Relaxed point defects in Ti9SnO20 (C2/m)

Each is one defect in a periodic cell, named by the atoms that it adds and removes. Nearby atoms may have rearranged, and its site needn't be the most stable one. Unless it was free, the lattice is the bulk crystal's, which may come from another functional.

O in place of one Sn atom (O61Sn2Ti27, charge -5, atomic moments summing to 0.9 μB), loosely relaxed in r2SCAN:
90
Lattice="0.5484 -6.5215 -7.1673 -6.2472 3.2607 -7.1812 7.3441 3.2607 -7.1533" pbc="T T T"
O 2.368 -0.019 -19.841
O 2.172 0.06 -17.496
O 3.042 -1.704 -16.98
O 0.715 3.314 -16.828
Ti 3.743 0.013 -16.597
O 0.295 -0.02 -16.055
O -1.487 -1.981 -15.783
O 5.295 -1.3 -15.762
Ti -1.486 -0.013 -15.802
Ti -0.203 3.244 -15.036
O 2.987 -0.008 -14.736
O 1.134 -2.003 -14.353
Ti 1.058 -0.018 -14.414
O 1.129 1.988 -14.374
Ti 7.841 -3.234 -14.285
O 1.056 4.525 -14.339
O 5.957 -3.28 -13.928
O -0.862 0 -13.889
Ti 2.486 -3.287 -13.62
Ti 2.384 3.301 -13.629
O 5.582 0.029 -13.35
O -1.193 3.207 -13.363
O -1.168 -3.245 -13.34
O 3.674 1.989 -12.953
Ti -3.184 -3.257 -12.907
O 3.683 -1.989 -12.919
O -3.14 -1.263 -12.89
Ti 3.678 -0.064 -12.923
O -3.151 1.274 -12.943
O 1.794 -0.021 -12.533
Ti -1.876 0.072 -12.237
Ti 5.165 -3.287 -12.099
O 1.421 -3.264 -11.868
O 1.428 3.216 -11.888
O -0.521 1.298 -11.553
O -0.609 5.127 -11.56
Ti -0.555 -3.255 -11.471
O 6.159 -1.881 -11.545
O -0.593 -1.322 -11.501
Ti 6.3 -0.069 -11.494
Ti -0.512 3.296 -11.436
O -2.433 -3.248 -11.109
O 4.341 0.03 -11.083
O -2.422 3.214 -11.102
Sn 0.797 -0.042 -10.767
O 4.035 -3.26 -10.419
O -2.661 0.197 -10.439
O 4.139 3.061 -10.43
Ti 2.117 -3.269 -10.083
Ti -4.744 0.112 -10.097
Ti 2.076 3.173 -10.066
O 2.192 -5.191 -10.011
O 2.176 -1.339 -9.986
O 2.177 1.218 -9.984
O -4.605 2.043 -10.025
O -4.293 -1.519 -9.768
O 0.179 -3.264 -9.649
O 0.187 3.205 -9.645
Ti 3.5 0.011 -9.295
Ti -3.286 3.253 -9.262
O -0.168 0.018 -8.974
Ti -2.154 -0.022 -8.65
O -2.041 -1.948 -8.606
O 4.74 -1.292 -8.607
O 4.759 1.228 -8.571
O -2.011 2.02 -8.585
Ti 4.692 3.307 -8.637
O 2.774 -3.282 -8.171
O -3.941 0.232 -8.101
O 2.862 3.065 -8.1
Ti -0.871 -3.25 -7.943
Ti -0.727 3.244 -7.805
O 2.472 -0.007 -7.576
O -4.293 3.268 -7.639
O 0.505 -4.532 -7.181
O 0.526 -1.982 -7.191
Ti 0.492 -0.025 -7.179
O 0.539 1.979 -7.155
O -1.371 0.013 -6.761
Ti 1.814 -3.277 -6.547
Ti 3.17 0.043 -5.765
O -3.662 1.27 -5.668
O 3.134 1.958 -5.68
O 1.245 0.005 -5.383
Ti -2.399 -0.081 -5.048
O 0.856 -3.233 -4.724
O -1.064 -1.301 -4.402
O -1.132 1.324 -4.349
Sn 0.253 0.041 -3.601
O -0.729 -0.018 -1.83

Ti in place of one O atom (O59Sn3Ti28, charge +2), loosely relaxed in r2SCAN:
90
Lattice="0.5484 -6.5215 -7.1673 -6.2472 3.2607 -7.1812 7.3441 3.2607 -7.1533" pbc="T T T"
O 2.399 -0.082 -19.8
O 0.081 -1.235 -18.569
Sn 1.558 0.13 -17.987
O 2.798 -1.395 -17.162
O 0.879 3.021 -16.739
Ti 4.187 -0.304 -16.527
O 0.433 0.148 -16.007
Ti -1.499 0.024 -15.859
O -1.418 -1.976 -15.813
O 5.384 -1.342 -15.697
Ti 1.964 1.564 -15.705
O 3.018 0.175 -14.936
Ti -0.256 3.343 -14.945
O 1.146 4.536 -14.419
O 1.088 -2.034 -14.339
Ti 0.849 -0.178 -14.1
O 0.969 1.982 -14.142
O 5.999 -3.333 -13.917
O -0.973 -0.078 -13.913
Ti 2.468 -3.234 -13.592
Ti 2.353 3.384 -13.462
O -1.151 -3.252 -13.338
O 5.644 0.053 -13.307
O -1.175 3.351 -13.279
Ti -3.028 -3.232 -12.988
O 3.718 -1.963 -12.962
O -3.135 -1.278 -12.903
Ti 3.757 0.041 -12.863
O -3.113 1.295 -12.897
O 3.65 1.994 -12.889
O 1.844 -0.045 -12.499
Ti 5.044 -3.279 -12.204
Ti -1.866 0.041 -12.17
O 1.437 -3.256 -11.872
O 1.427 3.301 -11.831
O 6.223 -1.919 -11.567
Ti -0.464 -3.228 -11.484
O -0.523 -1.295 -11.545
Ti 6.324 -0.013 -11.481
O -0.553 1.327 -11.531
Ti -0.534 3.317 -11.398
O -2.438 -3.231 -11.1
O 4.371 -0.002 -11.096
O -2.413 3.28 -11.076
Sn 0.804 0.023 -10.721
O 4.057 -3.228 -10.449
O -2.751 -0.077 -10.44
O 4.075 3.235 -10.41
Ti -4.592 0.241 -10.239
Ti 2.125 -3.27 -10.052
O 2.213 -5.185 -10.004
O 2.177 -1.308 -9.977
O 2.205 1.29 -9.981
O -4.626 2.025 -9.984
Ti 2.126 3.205 -9.98
O 0.212 -3.259 -9.652
O 0.213 3.191 -9.616
Ti 3.454 -0.086 -9.271
Ti -3.256 3.35 -9.251
O -0.21 -0.013 -8.958
O -2.037 -2.043 -8.637
O 4.75 -1.268 -8.562
O 4.758 1.253 -8.621
O -2.105 1.949 -8.584
Ti 4.732 3.164 -8.595
Ti -2.118 -0.093 -8.518
O 2.847 -3.26 -8.196
O -4.08 -0.216 -8.249
O 2.837 3.233 -8.164
Ti -0.696 -3.176 -7.867
Ti -0.718 3.144 -7.866
O 2.479 0.005 -7.568
O -4.293 3.321 -7.623
Ti 0.552 -6.475 -7.209
O 0.56 -4.526 -7.174
O 0.587 -1.977 -7.192
Ti 0.551 0.009 -7.181
O 0.564 1.957 -7.165
O -1.382 -0.056 -6.75
Ti 1.91 -3.286 -6.539
O -3.613 1.288 -5.759
Ti 3.149 0.014 -5.732
O 3.14 1.999 -5.712
O 1.255 0.003 -5.369
Ti -2.382 -0.04 -5.015
O 0.88 -3.243 -4.751
O -1.134 1.33 -4.368
O -1.082 -1.316 -4.283
Sn 0.264 0.082 -3.599
O -0.712 0.007 -1.821

Ti in place of one O atom (O59Sn3Ti28, charge +4), loosely relaxed in r2SCAN:
90
Lattice="0.5484 -6.5215 -7.1673 -6.2472 3.2607 -7.1812 7.3441 3.2607 -7.1533" pbc="T T T"
O 2.377 0.02 -19.757
O 0.12 -1.224 -18.593
Sn 1.568 0.249 -17.837
Ti 4.695 -1.49 -17.588
O 2.864 -1.426 -17.277
O 0.746 3.272 -16.831
O 0.359 -0.023 -16.093
Ti 3.69 1.078 -16.056
O 5.321 -1.348 -15.866
Ti -1.517 0.026 -15.841
O -1.508 -1.953 -15.738
Ti -0.129 3.212 -15.068
O 2.975 0.075 -14.776
O 1.14 4.509 -14.354
O 1.074 -1.985 -14.306
Ti 0.944 -0.022 -14.278
O 1.036 1.979 -14.282
O 5.983 -3.299 -13.863
O -0.883 0.036 -13.906
Ti 2.415 -3.26 -13.565
O 5.583 -0.002 -13.351
Ti 2.283 3.285 -13.422
O -1.19 -3.261 -13.33
O -1.195 3.315 -13.303
Ti -3.102 -3.131 -13.046
O -3.122 -1.223 -12.989
O 3.649 1.976 -12.968
O 3.685 -1.988 -12.891
Ti 3.698 -0.097 -12.852
O -3.177 1.321 -12.875
O 1.798 0.003 -12.545
Ti -1.891 0.106 -12.234
Ti 5.036 -3.31 -12.078
O 1.404 -3.256 -11.865
O 1.389 3.187 -11.823
Ti -0.432 -3.091 -11.558
O 6.203 -1.91 -11.501
O -0.562 -1.242 -11.532
Ti 6.274 -0.013 -11.511
O -0.634 1.353 -11.464
Ti -0.538 3.358 -11.463
O -2.523 -3.023 -11.095
O 4.359 0.03 -11.086
O -2.434 3.355 -11.082
Sn 0.812 0.067 -10.789
O -2.843 -0.112 -10.454
O 4.029 -3.268 -10.418
O 4.042 3.152 -10.393
Ti -4.744 0.289 -10.169
O 2.13 -5.158 -9.985
Ti 2.05 -3.205 -9.967
O 2.164 -1.285 -10.019
O 2.193 1.294 -9.963
O -4.647 2.062 -10.045
Ti 2.019 3.169 -9.86
O 0.172 -3.223 -9.666
O 0.155 3.265 -9.609
Ti 3.467 -0.063 -9.28
Ti -3.306 3.441 -9.322
O -0.144 0.077 -8.994
Ti -1.958 0.169 -8.725
O -1.903 -1.884 -8.578
O 4.758 -1.28 -8.601
O 4.722 1.22 -8.554
O -2.125 2.019 -8.638
O -4.075 -0.42 -8.375
Ti 4.72 3.066 -8.402
O 2.792 -3.207 -8.182
O 2.802 3.237 -8.128
Ti -0.774 -3.303 -7.89
Ti -0.711 3.262 -7.827
O 2.455 -0.014 -7.568
O -4.338 3.281 -7.638
O 0.532 -4.524 -7.197
O 0.502 -1.973 -7.188
O 0.536 2.004 -7.176
Ti -6.239 3.254 -7.181
Ti 0.599 -0.01 -7.144
O -1.409 0.071 -6.837
Ti 1.819 -3.226 -6.531
Ti 3.188 0.056 -5.739
O 3.138 2.007 -5.72
O -3.683 1.281 -5.585
O 1.191 0.084 -5.363
Ti -2.35 -0.171 -5.259
O 0.857 -3.275 -4.718
O -1.079 -1.269 -4.399
O -1.364 1.404 -4.215
Sn 0.163 0.134 -3.582
O -0.757 -0.06 -1.78

Ti in place of one O atom (O59Sn3Ti28, charge +6), loosely relaxed in r2SCAN:
90
Lattice="0.5484 -6.5215 -7.1673 -6.2472 3.2607 -7.1812 7.3441 3.2607 -7.1533" pbc="T T T"
O 2.314 0.033 -19.703
O -0.029 -1.286 -18.658
Sn 1.348 0.066 -17.904
O 2.708 -1.295 -17.228
O 2.637 1.445 -16.994
Ti 4.148 -0.282 -16.658
O 0.369 -0.043 -16.125
Ti -1.555 -0.001 -15.899
O -1.536 -1.969 -15.766
O 5.38 -1.303 -15.83
Ti 3.021 1.688 -15.077
O 2.976 -0.15 -14.793
Ti -0.358 3.248 -14.795
O 1.242 2.06 -14.519
O 0.982 4.584 -14.372
Ti 7.795 -3.145 -14.312
O 1.049 -2.042 -14.282
Ti 0.925 -0.226 -14.31
O -0.877 0.079 -13.976
O 5.928 -3.223 -13.923
Ti 2.401 -3.376 -13.641
O -1.227 -3.248 -13.359
O 5.496 -0.001 -13.432
Ti 2.224 3.645 -13.343
O 3.565 2.077 -13.207
O -1.213 3.222 -13.249
Ti -3.127 -3.141 -12.96
O 3.616 -2.023 -12.87
O -3.139 -1.224 -12.936
O -3.178 1.283 -12.862
Ti 3.601 -0.18 -12.817
O 1.753 0.063 -12.581
Ti -1.777 0.036 -12.295
Ti 5.001 -3.295 -12.235
O 1.412 -3.314 -11.884
Ti 6.24 0.015 -11.806
O 1.356 3.293 -11.808
Ti -0.482 -3.238 -11.582
O -0.523 -1.286 -11.626
O 6.203 -1.892 -11.452
O -0.567 1.35 -11.5
Ti -0.596 3.276 -11.277
O -2.423 -3.177 -11.129
O 4.372 0.05 -11.134
O -2.48 3.29 -11.059
Sn 0.807 0.02 -10.774
O -2.603 0.006 -10.487
O 4.01 -3.264 -10.445
O 4.016 3.224 -10.434
Ti -4.365 0.167 -10.327
Ti 2.091 -3.238 -10.096
O 2.216 -1.289 -10.064
O -4.659 1.982 -10.059
O 2.13 -5.182 -9.979
O 2.181 1.306 -9.984
Ti 2.129 3.192 -9.942
O 0.152 -3.148 -9.674
O 0.194 3.278 -9.582
Ti 3.509 -0.054 -9.339
Ti -3.416 3.36 -9.231
O -0.155 -0.053 -8.992
O 4.834 -1.249 -8.667
Ti 4.737 3.173 -8.676
Ti -1.968 0.11 -8.569
O 4.816 1.234 -8.605
O -2.063 2.017 -8.646
O -2.327 -1.959 -8.541
O -3.962 0.21 -8.332
O 2.798 -3.204 -8.195
O 2.824 3.269 -8.169
Ti -0.722 -3.173 -7.991
Ti -0.805 3.215 -7.868
O 2.49 -0.028 -7.59
O -4.379 3.281 -7.587
O 0.478 -4.465 -7.195
Ti 0.656 -0.001 -7.221
O 0.525 1.968 -7.205
O 0.495 -1.962 -7.146
O -1.4 0.019 -6.787
Ti 1.87 -3.215 -6.567
Ti 3.099 -0.022 -5.651
O -3.649 1.352 -5.679
O 3.149 1.969 -5.745
O 1.221 0.035 -5.39
Ti -2.369 -0.016 -5.127
O 0.803 -3.271 -4.656
O -1.178 1.319 -4.381
O -1.137 -1.325 -4.348
Sn 0.214 0.041 -3.613
O -0.725 0.011 -1.806

Ti in place of one O atom (O59Sn3Ti28, charge +3, atomic moments summing to 0.9 μB), loosely relaxed in r2SCAN:
90
Lattice="0.5484 -6.5215 -7.1673 -6.2472 3.2607 -7.1812 7.3441 3.2607 -7.1533" pbc="T T T"
O 2.397 -0.082 -19.789
O 0.074 -1.245 -18.573
Sn 1.542 0.112 -17.98
O 2.798 -1.405 -17.169
O 0.91 3.029 -16.754
Ti 4.177 -0.31 -16.529
O 0.443 0.142 -15.989
Ti -1.503 0.036 -15.864
O -1.416 -1.976 -15.806
O 5.382 -1.344 -15.697
Ti 1.992 1.588 -15.72
O 2.999 0.173 -14.935
Ti -0.265 3.344 -14.925
O 1.134 4.534 -14.395
O 1.087 -2.048 -14.336
O 0.993 1.989 -14.17
Ti 0.836 -0.236 -14.108
O 6 -3.327 -13.914
O -0.966 -0.072 -13.914
Ti 2.474 -3.255 -13.59
Ti 2.347 3.406 -13.43
O -1.16 -3.254 -13.341
O 5.639 0.05 -13.311
O -1.181 3.344 -13.289
Ti -3.037 -3.221 -12.99
O 3.713 -1.966 -12.96
O -3.137 -1.272 -12.902
Ti 3.754 0.033 -12.86
O -3.117 1.288 -12.881
O 3.651 2.007 -12.898
O 1.838 -0.034 -12.519
Ti 5.05 -3.274 -12.203
Ti -1.861 0.036 -12.157
O 1.436 -3.258 -11.874
O 1.423 3.297 -11.823
O 6.222 -1.921 -11.56
O -0.52 -1.296 -11.554
Ti -0.47 -3.233 -11.484
Ti 6.314 -0.015 -11.487
O -0.557 1.331 -11.53
Ti -0.53 3.316 -11.38
O -2.445 -3.23 -11.101
O 4.368 0.004 -11.104
O -2.412 3.286 -11.078
Sn 0.8 0.025 -10.731
O 4.062 -3.228 -10.442
O -2.746 -0.068 -10.437
O 4.075 3.23 -10.404
Ti -4.582 0.28 -10.255
Ti 2.118 -3.256 -10.068
O 2.21 -5.174 -10
O 2.182 -1.304 -9.985
O 2.205 1.285 -9.984
O -4.615 2.049 -10.008
Ti 2.122 3.197 -9.957
O 0.212 -3.254 -9.654
O 0.208 3.189 -9.611
Ti 3.454 -0.076 -9.264
Ti -3.261 3.377 -9.252
O -0.209 -0.015 -8.964
O -2.042 -2.046 -8.642
O 4.764 -1.264 -8.571
O 4.771 1.249 -8.625
O -2.107 1.956 -8.588
Ti 4.744 3.166 -8.601
Ti -2.093 -0.107 -8.526
O -4.074 -0.21 -8.264
O 2.853 -3.25 -8.192
O 2.845 3.225 -8.159
Ti -0.698 -3.182 -7.864
Ti -0.741 3.108 -7.865
O 2.483 -0.005 -7.567
O -4.298 3.315 -7.623
Ti 0.552 -6.47 -7.198
O 0.561 -4.523 -7.174
O 0.585 -1.981 -7.193
Ti 0.553 0.004 -7.174
O 0.563 1.95 -7.165
O -1.382 -0.062 -6.759
Ti 1.913 -3.278 -6.552
O -3.607 1.282 -5.761
Ti 3.147 0.011 -5.718
O 3.141 1.994 -5.708
O 1.249 0.006 -5.372
Ti -2.378 -0.061 -5.007
O 0.874 -3.238 -4.744
O -1.141 1.339 -4.369
O -1.075 -1.315 -4.286
Sn 0.255 0.098 -3.599
O -0.704 0.003 -1.816

Ti in place of one O atom (O59Sn3Ti28, charge +5, atomic moments summing to 0.7 μB), loosely relaxed in r2SCAN:
90
Lattice="0.5484 -6.5215 -7.1673 -6.2472 3.2607 -7.1812 7.3441 3.2607 -7.1533" pbc="T T T"
O 2.359 0.065 -19.719
O 0.01 -1.279 -18.648
Sn 1.401 0.012 -17.927
Ti 4.699 -1.516 -17.7
O 2.857 -1.279 -17.205
O 0.765 3.255 -16.825
Ti 3.825 0.721 -16.175
O 0.425 0.026 -16.125
O 5.253 -1.218 -15.936
Ti -1.508 0.019 -15.824
O -1.508 -1.958 -15.746
Ti -0.111 3.217 -15.045
O 2.992 0.029 -14.738
Ti 7.882 -3.253 -14.324
O 1.042 -1.979 -14.296
Ti 0.998 -0.012 -14.275
O 1.156 4.53 -14.343
O 1.072 2.01 -14.244
O -0.843 0.052 -13.952
O 5.971 -3.245 -13.869
Ti 2.347 -3.233 -13.576
O -1.209 -3.258 -13.292
O 5.599 -0.013 -13.341
O -1.202 3.305 -13.31
Ti 2.25 3.304 -13.332
Ti -3.097 -3.082 -13.033
O -3.089 -1.196 -12.99
O 3.64 2.005 -12.989
O 3.668 -1.975 -12.868
Ti 3.715 -0.072 -12.866
O -3.161 1.335 -12.937
O 1.816 0.014 -12.535
Ti -1.86 0.145 -12.266
Ti 4.932 -3.279 -12.121
O 1.409 -3.249 -11.854
O 1.395 3.277 -11.755
Ti -0.403 -3.071 -11.528
O 6.223 -1.933 -11.477
O -0.556 -1.233 -11.549
Ti 6.296 -0.04 -11.478
O -0.542 1.362 -11.531
Ti -0.605 3.297 -11.452
O 4.372 0.045 -11.073
O -2.463 3.296 -11.079
O -2.577 -2.967 -11.038
Sn 0.827 0.048 -10.773
O -2.743 0.095 -10.534
O 4.038 -3.257 -10.413
O 3.997 3.158 -10.358
Ti -4.71 0.259 -10.147
O 2.139 -5.168 -9.98
O 2.186 -1.281 -10.008
O -4.674 2.044 -9.981
Ti 2.078 -3.218 -9.93
O 2.172 1.317 -9.934
Ti 1.982 3.154 -9.8
O 0.189 -3.214 -9.66
O 0.126 3.277 -9.591
Ti 3.504 -0.07 -9.302
Ti -3.315 3.404 -9.313
O -0.171 0.073 -9.008
Ti -2.014 0.094 -8.766
O -1.879 -1.885 -8.569
O 4.773 -1.269 -8.601
O -4.027 -0.659 -8.607
O -2.151 2.001 -8.583
O 4.732 1.239 -8.534
Ti 4.705 3.072 -8.409
O 2.826 -3.213 -8.179
O 2.795 3.294 -8.107
Ti -0.753 -3.319 -7.878
Ti -0.772 3.226 -7.815
O 2.448 0.006 -7.578
O -4.347 3.297 -7.6
O 0.556 -4.515 -7.205
O 0.513 -1.971 -7.188
Ti 0.588 -0.015 -7.168
O 0.535 2.013 -7.173
O -1.403 0.075 -6.84
Ti 1.818 -3.208 -6.494
Ti 3.165 0.067 -5.782
O 3.119 2.018 -5.729
O -3.669 1.308 -5.492
O 1.189 0.075 -5.371
Ti -2.314 -0.186 -5.291
O 0.886 -3.312 -4.711
O -1.077 -1.276 -4.383
O -1.366 1.402 -4.202
Sn 0.178 0.12 -3.579
O -0.779 -0.004 -1.775

Sn in place of one O atom (O59Sn4Ti27, charge +4), loosely relaxed in r2SCAN:
90
Lattice="0.5484 -6.5215 -7.1673 -6.2472 3.2607 -7.1812 7.3441 3.2607 -7.1533" pbc="T T T"
O 2.225 -0.018 -19.696
Sn 1.325 -0.012 -17.867
O 2.764 -1.318 -17.227
O 2.744 1.29 -17.161
O 0.752 3.252 -16.8
Ti 3.986 -0.005 -16.41
O 0.374 -0.015 -16.098
O 5.31 -1.278 -15.768
Ti -1.532 0.124 -15.829
O -1.424 -2.058 -15.695
Ti -0.201 3.33 -15.103
O 3.013 -0.035 -14.752
Ti 1.192 0.094 -14.37
O 1.112 4.529 -14.364
O 0.974 -2.055 -14.334
O 1.081 1.981 -14.345
O 5.958 -3.265 -13.929
O -0.859 -0.056 -13.88
Ti 2.403 3.237 -13.686
Ti 2.36 -3.241 -13.628
Sn -1.058 -2.036 -13.513
O -1.206 3.269 -13.37
O 5.599 -0.026 -13.287
O 3.656 -1.998 -12.889
O -3.045 -1.271 -12.873
O -3.178 1.304 -12.909
O 3.687 1.966 -12.899
Ti 3.716 -0.012 -12.772
Ti -3.334 -3.426 -12.73
O 1.79 -0.04 -12.551
Ti 5 -3.228 -12.303
Ti -1.956 0.279 -12.031
O 1.467 3.271 -11.941
O 1.357 -3.269 -11.823
Ti -0.454 3.329 -11.66
O 6.216 -1.96 -11.472
O -0.59 -1.348 -11.51
Ti 6.366 -0.031 -11.46
O -0.513 1.325 -11.512
O -0.566 5.207 -11.521
Ti -0.493 -3.391 -11.104
O -2.399 -3.298 -11.098
O 4.379 -0.009 -11.051
O -2.386 3.242 -11.085
Sn 0.817 -0.039 -10.767
O 4.085 -3.287 -10.405
O -2.753 0.014 -10.389
O 4.104 3.246 -10.422
Ti 2.256 3.26 -10.186
Ti 2.214 -3.255 -10.103
O 2.214 -5.235 -9.987
O 2.202 -1.329 -9.988
Ti -4.69 0.001 -10.047
O 2.198 1.299 -10.031
O -4.597 1.937 -9.958
O 0.294 3.236 -9.795
O 0.291 -3.308 -9.499
Ti 3.428 0.038 -9.261
Ti -3.312 3.294 -9.302
O -0.158 0.02 -8.972
O -2.023 -2.02 -8.618
O 4.757 -1.263 -8.59
O 4.741 1.281 -8.593
O -2.064 1.93 -8.607
Ti 4.654 3.281 -8.557
Ti -2.082 -0.084 -8.546
Ti -0.534 2.919 -8.273
O 2.849 -3.296 -8.162
O -3.964 -0.049 -8.18
O 2.789 3.28 -8.197
Ti -0.788 -3.307 -7.76
O 2.472 -0.009 -7.57
O -4.302 3.271 -7.51
Ti 0.6 -0.115 -7.196
O 0.58 1.939 -7.167
O 0.541 -4.561 -7.131
O 0.552 -2.026 -7.144
O -1.367 -0.043 -6.76
Ti 1.896 -3.338 -6.526
O -3.631 1.255 -5.75
Ti 3.13 0.089 -5.674
O 3.106 2.003 -5.719
O 1.247 0 -5.372
Ti -2.329 -0.09 -5.1
O 0.893 -3.292 -4.674
O -1.087 -1.332 -4.346
O -1.099 1.301 -4.346
Sn 0.287 -0.029 -3.585
O -0.723 0.009 -1.818
Ti 0.041 -0.003 -0.124

Sn in place of one O atom (O59Sn4Ti27, charge +6), loosely relaxed in r2SCAN:
90
Lattice="0.5484 -6.5215 -7.1673 -6.2472 3.2607 -7.1812 7.3441 3.2607 -7.1533" pbc="T T T"
O 2.181 0.001 -19.672
Sn 1.292 -0.042 -17.84
O 2.782 -1.317 -17.264
O 2.714 1.267 -17.146
O 0.746 3.285 -16.804
Ti 4.006 -0.021 -16.463
O 0.36 -0.095 -16.073
O 5.311 -1.285 -15.793
Ti -1.521 0.271 -15.843
O -1.421 -2.204 -15.498
Ti -0.198 3.423 -15.079
O 3.047 -0.031 -14.772
Ti 1.255 0.245 -14.412
O 1.119 2.055 -14.403
O 0.866 -2.162 -14.255
O 1.104 4.568 -14.346
O 5.943 -3.237 -13.929
O -0.838 0.2 -13.898
Ti 2.449 3.303 -13.678
Ti 2.391 -3.287 -13.606
Sn -0.979 -1.723 -13.594
O -1.21 3.243 -13.378
O 5.591 -0.044 -13.287
O 3.628 -2.005 -12.878
O -2.897 -1.382 -12.941
O -3.223 1.286 -12.875
O 3.68 1.983 -12.904
Ti 3.71 -0.008 -12.776
Ti -3.419 -3.385 -12.732
O 1.772 -0.021 -12.588
Ti 5.003 -3.201 -12.283
Ti -1.984 0.349 -11.964
O 1.455 3.264 -11.958
O 1.362 -3.323 -11.786
Ti -0.472 3.331 -11.661
O -0.559 -1.425 -11.616
O -0.58 5.201 -11.547
O 6.199 -1.964 -11.437
Ti 6.357 -0.025 -11.449
O -0.513 1.304 -11.441
O -2.36 -3.295 -11.163
Ti -0.447 -3.426 -11.051
O 4.37 0.014 -11.064
O -2.386 3.226 -11.072
Sn 0.84 -0.066 -10.78
O 4.108 -3.311 -10.4
O -2.765 -0.056 -10.384
O 4.1 3.244 -10.425
Ti 2.242 3.265 -10.223
Ti 2.251 -3.292 -10.091
O 2.223 -1.342 -10.009
Ti -4.715 -0.058 -10.035
O 2.18 1.306 -10.038
O -4.595 1.914 -9.948
O 0.295 3.285 -9.802
O 0.317 -3.33 -9.458
Ti 3.402 0.072 -9.278
Ti -3.386 3.198 -9.239
O -0.15 -0.042 -8.99
O 4.786 -1.194 -8.652
O -2.011 -2.049 -8.635
O 4.719 1.311 -8.584
O -2.051 1.868 -8.626
Ti 4.617 3.282 -8.567
Ti -2.071 -0.12 -8.51
Ti -0.517 2.87 -8.315
O -3.958 -0.049 -8.181
O 2.753 3.296 -8.184
O 2.89 -3.279 -8.15
Ti -0.826 -3.328 -7.756
O 2.485 -0.027 -7.574
O -4.327 3.23 -7.487
Ti 0.621 -0.093 -7.213
O 0.57 1.893 -7.169
O 0.549 -4.564 -7.128
O 0.562 -2.052 -7.14
O -1.354 -0.077 -6.757
Ti 1.835 -3.28 -6.56
O -3.602 1.283 -5.76
O 3.1 1.998 -5.715
Ti 3.129 0.073 -5.647
O 1.251 -0.014 -5.374
Ti -2.324 -0.099 -5.09
O 0.907 -3.34 -4.675
O -1.078 -1.34 -4.353
O -1.088 1.296 -4.364
Sn 0.294 -0.033 -3.594
O 1.686 1.255 -2.785
O -0.74 0.009 -1.836
Ti -0.037 0.025 -0.136

Sn in place of one O atom (O59Sn4Ti27, charge +5, atomic moments summing to 0.7 μB), loosely relaxed in r2SCAN:
90
Lattice="0.5484 -6.5215 -7.1673 -6.2472 3.2607 -7.1812 7.3441 3.2607 -7.1533" pbc="T T T"
O 2.206 -0.021 -19.689
Sn 1.312 -0.024 -17.857
O 2.774 -1.319 -17.248
O 2.737 1.28 -17.162
O 0.755 3.262 -16.803
Ti 3.99 -0.008 -16.423
O 0.369 -0.045 -16.089
O 5.311 -1.281 -15.779
Ti -1.527 0.188 -15.835
O -1.423 -2.098 -15.603
Ti -0.199 3.368 -15.103
O 3.015 -0.039 -14.762
Ti 1.207 0.16 -14.378
O 1.095 2.009 -14.364
O 1.11 4.542 -14.362
O 0.909 -2.086 -14.291
O 5.955 -3.257 -13.929
O -0.854 0.057 -13.884
Ti 2.423 3.26 -13.683
Ti 2.366 -3.265 -13.609
Sn -1.046 -1.895 -13.543
O -1.21 3.257 -13.371
O 5.598 -0.035 -13.286
O 3.642 -2.002 -12.885
O -2.988 -1.311 -12.907
O -3.2 1.3 -12.896
O 3.684 1.97 -12.904
Ti 3.716 -0.016 -12.771
Ti -3.373 -3.416 -12.729
O 1.786 -0.033 -12.563
Ti 5.005 -3.215 -12.301
Ti -1.966 0.316 -12.01
O 1.465 3.269 -11.947
O 1.356 -3.293 -11.809
Ti -0.45 3.332 -11.666
O -0.577 -1.382 -11.565
O 6.209 -1.963 -11.459
Ti 6.37 -0.03 -11.458
O -0.512 1.318 -11.482
O -0.575 5.203 -11.529
Ti -0.475 -3.409 -11.082
O -2.38 -3.294 -11.128
O 4.378 -0.003 -11.056
O -2.387 3.234 -11.072
Sn 0.826 -0.051 -10.774
O 4.092 -3.301 -10.399
O -2.752 -0.008 -10.391
O 4.104 3.24 -10.421
Ti 2.257 3.264 -10.192
Ti 2.229 -3.267 -10.093
O 2.208 -1.337 -9.995
Ti -4.692 -0.023 -10.044
O 2.191 1.299 -10.033
O -4.595 1.931 -9.948
O 0.296 3.253 -9.8
O 0.296 -3.32 -9.486
Ti 3.418 0.056 -9.269
Ti -3.332 3.252 -9.297
O -0.155 -0.01 -8.982
O -2.02 -2.032 -8.625
O 4.767 -1.238 -8.613
O 4.732 1.292 -8.589
O -2.055 1.911 -8.599
Ti 4.641 3.288 -8.558
Ti -2.076 -0.092 -8.535
Ti -0.523 2.911 -8.287
O 2.861 -3.291 -8.158
O -3.961 -0.053 -8.184
O 2.772 3.29 -8.194
Ti -0.802 -3.314 -7.756
O 2.477 -0.015 -7.569
O -4.305 3.255 -7.492
Ti 0.606 -0.108 -7.201
O 0.573 1.924 -7.167
O 0.544 -4.564 -7.129
O 0.56 -2.039 -7.143
O -1.36 -0.06 -6.761
Ti 1.873 -3.321 -6.545
O -3.619 1.261 -5.752
Ti 3.129 0.083 -5.667
O 3.098 2.002 -5.717
O 1.247 -0.004 -5.373
Ti -2.329 -0.099 -5.099
O 0.904 -3.313 -4.676
O -1.096 1.299 -4.356
O -1.082 -1.338 -4.348
Sn 0.288 -0.031 -3.588
O 1.673 1.273 -2.801
O -0.73 0.009 -1.825
Ti 0.024 0.002 -0.135
